Relaxed point defects in Ba2Cu3VS6 (C2/c)

Each is one defect in a periodic cell, named by the atoms that it adds and removes. Nearby atoms may have rearranged, and its site needn't be the most stable one. Unless it was free, the lattice is the bulk crystal's, which may come from another functional.

V in place of one S atom (Ba12Cu18S35V7, charge -1), relaxed in r2SCAN:
72
Lattice="-7.3081 0 7.7283 7.8388 0 7.8175 -7.5734 13.4372 -0.0446" pbc="T T T"
S -7.869 12.448 1.54
V -1.474 2.777 1.97
Cu -1.653 5.703 1.99
V 0.12 1.305 2.116
S -3.552 7.165 2.113
Ba -5.781 8.978 3.592
S -1.467 4.188 3.738
Cu -3.482 2.992 3.823
S 1.707 0.218 3.943
S -5.394 4.441 3.946
Cu -3.457 5.693 3.862
Cu -3.787 12.075 3.868
Ba -1.293 8.613 4.266
Ba -9.109 13.189 4.5
S -3.719 10.693 5.626
Cu -5.476 2.962 5.708
S -7.224 6.885 5.708
Cu -5.659 12.037 5.714
V 1.946 1.36 5.838
S -3.449 1.835 5.759
S 3.8 2.495 5.817
V -5.407 5.687 5.757
S -3.603 6.903 5.823
S -11.211 11.316 5.842
S 0.283 2.682 5.948
S 0.161 6.251 5.893
S -7.414 10.584 5.909
Ba -2.273 13.282 7.212
Ba -2.08 4.317 7.407
Ba -9.577 8.578 7.379
S -5.437 4.429 7.523
S 1.986 0.054 7.596
Cu -7.238 5.826 7.732
Cu 0.204 7.514 7.703
Cu -7.49 11.881 7.715
Ba -4.855 0.198 7.831
Cu -7.165 2.667 7.759
S -9.009 4.244 7.848
S 2.029 9.115 7.773
S -1.6 0.012 7.937
Cu 0.338 1.625 7.919
S -1.543 9.088 7.88
Cu 0.282 10.705 7.854
Ba -4.998 9.191 8.153
Ba 2.928 4.636 8.371
S -7.173 7.253 9.505
Cu -1.615 10.636 9.613
S -11.091 11.041 9.585
Cu -1.725 1.536 9.733
S 4.301 1.806 9.716
S -3.751 2.709 9.65
S 0.147 2.91 9.702
S -3.266 6.64 9.701
V -1.47 7.857 9.699
S -3.696 11.632 9.702
V -9.256 12.199 9.682
S 0.293 6.606 9.755
S -7.48 10.959 9.769
Ba 1.794 0.355 11.022
Ba -5.642 4.975 11.184
S -1.699 0.034 11.503
Cu -3.696 1.516 11.519
S -1.414 9.158 11.457
Cu -3.514 10.427 11.577
Cu -3.168 7.655 11.745
S -5.275 8.947 11.853
Ba -0.974 4.209 12.383
S -3.269 6.291 13.542
S -6.976 11.504 13.466
S 0.519 1.606 13.588
V -5.244 10.233 13.619
Cu -5.226 7.525 13.676

V in place of one S atom (Ba12Cu18S35V7, charge +2, atomic moments summing to 2.5 μB), loosely relaxed in r2SCAN:
72
Lattice="-7.3081 0 7.7283 7.8388 0 7.8175 -7.5734 13.4372 -0.0446" pbc="T T T"
S 0.264 2.436 1.741
S -7.655 11.788 1.736
V -1.697 3.29 1.848
Cu -2.125 5.868 2.008
S -3.386 7.591 2.526
Ba -6.004 9.373 3.395
S -1.78 4.438 3.737
Cu -3.455 2.895 3.801
Cu -3.57 11.977 3.878
S -5.521 13.394 3.859
S -5.434 4.497 3.962
Cu -3.74 6.022 4.147
Ba -8.962 13.07 4.208
Ba -1.257 8.692 4.582
S -3.686 1.505 5.516
S 0.204 2.222 5.629
S 3.749 2.573 5.631
Cu -5.46 2.87 5.562
S -3.56 10.607 5.647
V 2.091 1.186 5.696
Cu -5.465 11.948 5.744
S -7.434 6.835 5.762
S -11.267 11.34 5.756
V -5.746 5.519 5.871
S -7.382 10.633 5.894
S 0.156 6.161 6.099
S -3.872 6.484 6.481
Ba -1.849 3.965 7.057
Ba -9.744 8.763 7.276
Ba -2.07 13.114 7.291
Cu -6.923 3.541 7.417
S 2.192 0.01 7.543
Cu -7.412 12.045 7.64
S 2.121 9.014 7.68
S -1.644 0.044 7.79
Cu 0.39 1.394 7.753
Cu 0.354 10.448 7.803
S -9.319 4.624 7.877
Cu -7.491 5.926 7.855
Cu 0.276 7.535 7.857
Ba -5.171 0.231 7.98
S -1.654 8.826 7.987
Ba -5.018 9.34 8.136
Ba 2.544 4.716 8.362
V -4.845 5.132 8.397
S -3.784 2.894 9.349
Cu -1.758 1.611 9.537
S 0.215 2.832 9.469
S -6.3 6.665 9.504
S -11.033 11.129 9.501
S 4.462 1.914 9.597
V -9.224 12.28 9.566
Cu -1.685 10.372 9.685
S -7.478 10.988 9.657
S -3.571 11.722 9.743
V -1.485 7.63 9.806
S -3.023 6.083 9.9
S 0.461 6.682 9.932
Ba 1.775 0.278 11.13
Cu -3.641 1.636 11.276
S -1.648 0.165 11.371
S -1.602 8.936 11.547
Cu -3.553 10.377 11.518
Ba -5.657 4.591 11.761
Cu -3.259 7.364 11.762
S -5.301 8.892 11.785
Ba -1.016 4.241 12.041
V -5.24 10.189 13.549
S -6.996 11.463 13.51
S -3.36 6.184 13.646
Cu -5.244 7.499 13.636
S 0.406 1.819 13.763

V in place of one S atom (Ba12Cu18S35V7, charge +4, atomic moments summing to 2.6 μB), loosely relaxed in r2SCAN:
72
Lattice="-7.3081 0 7.7283 7.8388 0 7.8175 -7.5734 13.4372 -0.0446" pbc="T T T"
S -2.134 4.223 0.33
S -7.667 11.774 1.73
S 0.417 2.194 1.852
Cu -2.177 5.672 2.03
S -3.311 7.509 2.131
V -1.579 3.141 2.203
S -3.157 1.725 2.561
Ba -5.996 9.345 3.447
S -1.584 4.563 3.853
Cu -3.989 6.32 3.878
Cu -3.618 12.054 3.869
S 2.014 0.049 3.993
S -5.463 4.621 4.052
Cu -3.46 3.223 4.247
Ba -8.812 13.066 4.264
Ba -1.412 8.776 4.483
S -11.458 11.603 5.481
Cu -5.756 2.991 5.599
S 0.176 2.467 5.703
S -3.584 10.739 5.667
V 2.017 1.337 5.769
S 3.776 2.596 5.763
S -7.465 6.934 5.842
Cu -5.489 12.058 5.782
S -7.344 10.675 5.872
V -5.551 5.843 5.983
S 0.283 6.325 6.004
S -3.768 7.092 5.953
S -3.76 2.345 6.424
Ba -9.741 8.941 7.114
Ba -2.19 13.158 7.273
Ba -1.752 4.607 7.472
Cu -7.733 5.522 7.537
S 2.08 0.129 7.597
Cu -7.673 2.842 7.568
S 2.175 9.149 7.563
Cu -7.431 12.049 7.631
S -1.672 0.021 7.821
Cu 0.281 1.558 7.751
Cu 0.286 7.679 7.804
Cu 0.281 10.426 7.751
S -1.647 8.929 7.927
Ba -12.762 13.152 7.905
Ba -4.995 9.347 8.026
S -5.618 5.242 8.207
V -4.978 3.029 8.273
Ba 2.521 4.902 8.323
Cu -1.522 1.466 9.632
S 0.285 2.887 9.553
Cu -1.738 10.476 9.628
S -7.514 10.882 9.578
S -11.047 11.032 9.58
S -3.667 11.715 9.563
V -9.236 12.188 9.56
S -3.39 2.896 9.84
V -1.476 7.794 9.794
S -3.089 6.384 9.9
S 0.42 6.737 9.855
Ba 1.74 0.185 10.96
S -1.535 0.015 11.408
Cu -3.678 10.438 11.376
S -1.566 9.125 11.52
Cu -3.45 1.382 11.566
Ba -5.466 4.729 11.648
S -5.343 8.905 11.675
Cu -3.138 7.518 11.828
Ba -1 4.376 12.03
V -5.33 10.262 13.41
S -7.133 11.434 13.449
S 0.308 1.72 13.533
S -3.253 6.237 13.641
Cu -5.09 7.597 13.581

V in place of one S atom (Ba12Cu18S35V7, charge +6, atomic moments summing to 0.9 μB), loosely relaxed in r2SCAN:
72
Lattice="-7.3081 0 7.7283 7.8388 0 7.8175 -7.5734 13.4372 -0.0446" pbc="T T T"
S -2.163 4.139 0.285
S -7.669 11.772 1.669
S 0.465 2.134 1.777
Cu -2.192 5.645 1.96
V -1.527 3.135 2.165
S -3.374 7.451 2.166
S -3.125 1.747 2.557
Ba -6.004 9.367 3.393
S -1.49 4.605 3.771
Cu -3.618 11.978 3.816
Cu -3.534 3.512 3.911
Cu -3.997 6.255 3.917
S 1.996 0.02 3.955
S -5.518 4.605 4.009
Ba -8.822 12.977 4.223
Ba -1.375 8.755 4.446
S -11.472 11.63 5.465
Cu -5.99 2.915 5.575
S -3.634 10.654 5.596
V 1.998 1.322 5.728
S 0.169 2.471 5.688
S 3.766 2.576 5.707
Cu -5.495 12.039 5.755
S -7.343 10.662 5.866
S 0.313 6.383 6.036
S -3.605 6.9 6.011
S -7.162 6.701 6.076
V -5.197 5.483 6.192
S -4.075 3.202 6.511
Ba -9.647 8.87 7.136
Ba -2.231 13.044 7.221
Cu -7.728 2.653 7.525
S 2.068 0.13 7.561
Ba -1.536 4.658 7.611
S 2.2 9.176 7.571
Cu -7.469 12.111 7.572
S -1.737 0.08 7.741
Cu -7.605 5.282 7.719
Cu 0.259 10.398 7.713
Cu 0.335 1.618 7.752
Cu 0.319 7.731 7.838
S -1.661 8.893 7.947
Ba -12.768 13.224 7.899
Ba -5.033 9.276 7.979
V -5.177 3.415 8.432
Ba 2.535 4.913 8.376
S -5.589 5.539 8.613
S -7.545 10.933 9.509
S -11.059 11.02 9.501
S -3.67 11.678 9.545
V -9.289 12.215 9.47
Cu -1.605 1.509 9.575
S 0.217 2.86 9.6
Cu -1.736 10.46 9.613
S -3.577 2.795 9.732
V -1.446 7.786 9.831
S 0.453 6.745 9.869
S -2.985 6.302 10.02
Ba 1.707 0.089 10.906
S -1.605 0.011 11.339
Cu -3.66 10.431 11.375
Cu -3.47 1.367 11.519
S -1.54 9.136 11.54
S -5.305 8.884 11.682
Ba -5.397 4.765 11.827
Cu -3.131 7.555 11.872
Ba -0.972 4.518 12.099
S 0.129 1.663 13.414
V -5.315 10.263 13.402
S -7.139 11.409 13.413
Cu -5.043 7.611 13.627
S -3.205 6.268 13.708

V in place of one Ba atom (Ba11Cu18S36V7, charge +3), loosely relaxed in r2SCAN:
72
Lattice="-7.3081 0 7.7283 7.8388 0 7.8175 -7.5734 13.4372 -0.0446" pbc="T T T"
Cu -1.898 5.899 1.799
S -7.726 11.686 1.788
V -1.812 3.128 1.944
S -3.882 7.091 1.916
S -0.06 1.958 2.213
Ba -6.068 9.311 3.363
S -1.828 4.536 3.63
Cu -3.906 5.858 3.753
Cu -3.663 3.164 3.861
Cu -3.393 11.892 4.015
S -5.602 13.311 3.952
S -5.65 4.26 4.15
Ba -1.397 8.691 4.318
Ba -8.842 13 4.258
S 3.746 2.627 5.367
V 2.038 1.313 5.645
S -11.549 11.709 5.629
S 0.241 2.511 5.666
S -3.013 2.156 5.812
S -7.248 6.932 5.789
S -3.731 6.899 5.752
Cu -5.44 11.99 5.817
V -5.494 5.686 5.868
S -7.346 10.633 5.943
S -3.542 10.702 5.854
Cu -5.276 2.977 6.01
S 0.219 6.272 6.002
S -6.098 1.008 6.809
Ba -9.672 8.692 7.342
V -3.913 1.02 7.396
Ba -1.886 4.579 7.487
Ba -2.032 13.054 7.521
S 2.143 0.214 7.559
Cu -7.314 12.124 7.621
Cu 0.519 1.776 7.748
S -9.019 4.195 7.742
S -5.417 4.584 7.739
S 2.125 9.132 7.66
S -9.415 13.229 7.721
Cu -7.274 5.937 7.809
Cu 0.221 7.617 7.82
Cu 0.263 10.439 7.796
Cu -7.155 2.792 7.875
S -1.711 8.839 7.991
Ba -5.078 9.175 8.131
Ba 2.605 4.718 8.179
S -3.827 2.22 9.209
Cu -1.69 1.378 9.412
S -0.008 2.878 9.573
S -7.372 7.311 9.553
S -7.27 11.129 9.641
V -9.164 12.118 9.638
Cu -1.771 10.375 9.725
S -3.709 11.654 9.666
S 4.218 1.909 9.814
S 0.3 6.574 9.83
V -1.569 7.663 9.817
S -10.724 10.693 9.844
S -3.239 6.257 9.921
Ba 1.834 0.106 11.224
Cu -3.577 1.243 11.287
Ba -5.874 4.861 11.282
S -1.56 0.076 11.4
Cu -3.625 10.475 11.548
S -1.602 8.989 11.563
Cu -3.314 7.51 11.808
S -5.302 8.945 11.792
Ba -1.153 4.597 12.118
V -5.345 10.289 13.527
S -7.233 11.315 13.451
S -3.284 6.259 13.657
Cu -5.173 7.578 13.673

V in place of one Ba atom (Ba11Cu18S36V7, charge +2, atomic moments summing to 0.9 μB), loosely relaxed in r2SCAN:
72
Lattice="-7.3081 0 7.7283 7.8388 0 7.8175 -7.5734 13.4372 -0.0446" pbc="T T T"
Cu -1.884 5.908 1.793
S -7.703 11.684 1.802
V -1.825 3.142 1.936
S -3.871 7.097 1.911
S -0.092 1.945 2.215
Ba -6.06 9.322 3.377
S -1.833 4.54 3.626
Cu -3.688 3.174 3.836
Cu -3.905 5.864 3.751
Cu -3.392 11.897 4.027
S -5.597 13.315 3.969
S -5.659 4.291 4.133
Ba -1.391 8.678 4.312
Ba -8.843 13.004 4.291
S 3.758 2.616 5.401
S -11.537 11.658 5.623
V 2.055 1.295 5.675
S -3.035 2.071 5.745
S 0.26 2.495 5.699
S -7.268 6.94 5.774
S -3.733 6.91 5.752
Cu -5.449 11.991 5.827
V -5.507 5.705 5.853
S -3.548 10.693 5.859
Cu -5.274 2.996 5.986
S 0.217 6.231 5.992
S -7.352 10.622 5.969
S -6.193 1.042 6.737
Ba -9.681 8.712 7.335
V -3.989 1.048 7.444
Ba -1.93 4.514 7.447
Ba -2 13.061 7.516
S 2.158 0.189 7.582
Cu -7.318 12.125 7.641
S -9.015 4.204 7.73
S -5.427 4.592 7.71
S 2.127 9.101 7.653
Cu 0.529 1.742 7.783
Cu -7.286 5.94 7.795
Cu 0.21 7.591 7.799
Cu 0.292 10.446 7.808
S -9.405 13.258 7.754
Cu -7.185 2.768 7.867
S -1.705 8.836 7.982
Ba -5.07 9.202 8.147
Ba 2.602 4.715 8.169
S -3.783 2.348 9.261
Cu -1.686 1.399 9.445
S -7.355 7.31 9.548
S 0.025 2.876 9.594
Cu -1.749 10.376 9.715
S -7.248 11.157 9.675
S -3.676 11.675 9.67
V -9.147 12.145 9.664
S 4.188 1.955 9.761
S 0.317 6.586 9.829
V -1.56 7.657 9.808
S -3.22 6.244 9.915
S -10.702 10.698 9.856
Ba 1.855 0.134 11.265
Cu -3.623 1.303 11.258
Ba -5.866 4.814 11.259
S -1.563 0.08 11.441
Cu -3.627 10.458 11.526
S -1.595 8.984 11.551
Cu -3.31 7.505 11.799
S -5.305 8.918 11.775
Ba -1.152 4.584 12.103
V -5.339 10.256 13.518
S -7.228 11.285 13.451
S -3.271 6.259 13.654
Cu -5.19 7.542 13.658

V in place of one Cu atom (Ba12Cu17S36V7, charge +2), loosely relaxed in r2SCAN:
72
Lattice="-7.3081 0 7.7283 7.8388 0 7.8175 -7.5734 13.4372 -0.0446" pbc="T T T"
S -7.497 11.78 1.825
V -1.834 3.196 1.931
V -1.829 5.881 1.93
S 0.002 2.066 2.017
S -3.646 7.082 1.964
Ba -6.049 9.333 3.413
S -1.781 4.526 3.734
Cu -3.598 2.989 3.926
Cu -3.693 5.85 3.862
Cu -3.574 11.978 3.913
S 2.045 0.009 4.038
S -5.526 4.492 4.011
Ba -8.915 13.185 4.27
Ba -1.276 8.8 4.527
S -3.559 10.687 5.744
V 2.087 1.243 5.84
S -3.541 1.744 5.753
S 0.289 2.446 5.815
Cu -5.484 2.991 5.799
V -5.483 5.758 5.798
S -7.286 6.945 5.754
S -3.697 6.972 5.826
S -11.285 11.448 5.767
Cu -5.482 11.981 5.788
S 3.871 2.466 5.863
S 0.196 6.152 5.924
S -7.385 10.662 5.868
Ba -9.681 8.799 7.077
Ba -2.07 4.207 7.347
Ba -2.044 13.191 7.331
S 2.133 0.006 7.638
S -5.443 4.495 7.587
S 2.153 8.967 7.649
Cu -7.372 2.984 7.673
Cu -7.28 5.848 7.732
Cu 0.199 7.466 7.731
Cu -7.394 11.977 7.682
Cu 0.349 1.437 7.844
S -9.191 4.519 7.853
S -1.561 8.958 7.914
Cu 0.399 10.455 7.855
S -9.184 13.4 7.875
Ba 2.447 4.626 8.102
Ba -4.954 0.277 8.21
Ba -4.911 9.339 8.178
S 0.323 2.784 9.632
S -3.358 6.517 9.643
S -7.336 7.102 9.616
S -10.922 10.923 9.631
Cu -1.563 1.438 9.713
S 4.179 2.054 9.676
V -1.556 7.71 9.71
Cu -1.56 10.448 9.707
S -7.338 10.95 9.707
V -9.14 12.146 9.667
S -3.457 2.771 9.767
S 0.256 6.532 9.786
S -3.47 11.771 9.761
Ba 1.827 0.284 11.206
Ba -5.577 4.634 11.31
S -1.553 8.968 11.5
S -9.093 13.403 11.457
Cu -3.481 1.447 11.57
Cu -3.525 10.454 11.554
Cu -3.312 7.488 11.684
S -5.28 8.968 11.765
Ba -1.056 4.206 12.057
S -3.307 6.166 13.49
Cu -5.209 7.49 13.57
V -5.216 10.217 13.571
S -6.99 11.44 13.552
S 0.413 1.742 13.659

V in place of one Cu atom (Ba12Cu17S36V7, charge +1, atomic moments summing to 0.9 μB), loosely relaxed in r2SCAN:
72
Lattice="-7.3081 0 7.7283 7.8388 0 7.8175 -7.5734 13.4372 -0.0446" pbc="T T T"
S -7.49 11.759 1.83
V -1.829 3.19 1.936
V -1.833 5.883 1.926
S 0.022 2.056 2.033
S -3.663 7.185 1.994
Ba -6.035 9.302 3.431
S -1.808 4.51 3.762
Cu -3.618 2.983 3.918
Cu -3.728 5.899 3.863
Cu -3.562 11.969 3.927
S -5.526 4.492 4.006
S -5.52 13.433 3.998
Ba -8.901 13.18 4.258
Ba -1.273 8.785 4.508
S -3.554 1.715 5.743
S -7.281 6.951 5.724
S -3.55 10.666 5.748
V 2.081 1.24 5.84
S 0.282 2.435 5.8
Cu -5.483 2.997 5.799
V -5.484 5.754 5.794
S -3.704 6.977 5.848
S -11.273 11.432 5.777
Cu -5.473 11.964 5.793
S 3.868 2.456 5.876
S 0.203 6.149 5.929
S -7.385 10.649 5.869
Ba -9.686 8.787 7.094
Ba -2.068 4.195 7.323
Ba -2.065 13.182 7.342
S 2.124 0 7.639
S -5.44 4.498 7.588
S 2.147 8.97 7.648
Cu -7.347 2.97 7.688
Cu -7.247 5.894 7.715
Cu 0.2 7.461 7.735
Cu -7.401 11.973 7.675
Cu 0.345 1.444 7.841
S -9.16 4.495 7.827
Cu 0.388 10.454 7.845
S -1.565 8.951 7.914
S -9.187 13.409 7.873
Ba 2.498 4.645 8.132
Ba -4.966 0.283 8.209
Ba -4.924 9.308 8.162
S 0.327 2.793 9.627
S -3.356 6.513 9.643
S -7.319 7.197 9.577
S -10.926 10.945 9.631
Cu -1.567 1.453 9.714
S 4.167 2.046 9.668
V -1.554 7.711 9.712
Cu -1.562 10.443 9.707
S -7.332 10.965 9.709
V -9.136 12.158 9.667
S -3.467 2.783 9.771
S 0.259 6.529 9.791
S -3.484 11.747 9.755
Ba 1.837 0.288 11.199
Ba -5.62 4.648 11.275
S -1.548 8.965 11.5
S -9.095 13.415 11.458
Cu -3.487 1.456 11.572
Cu -3.52 10.451 11.56
Cu -3.313 7.489 11.683
S -5.276 8.967 11.769
Ba -1.061 4.197 12.086
S -3.308 6.167 13.489
S -7 11.427 13.539
Cu -5.208 7.491 13.572
V -5.216 10.217 13.572
S 0.43 1.712 13.674
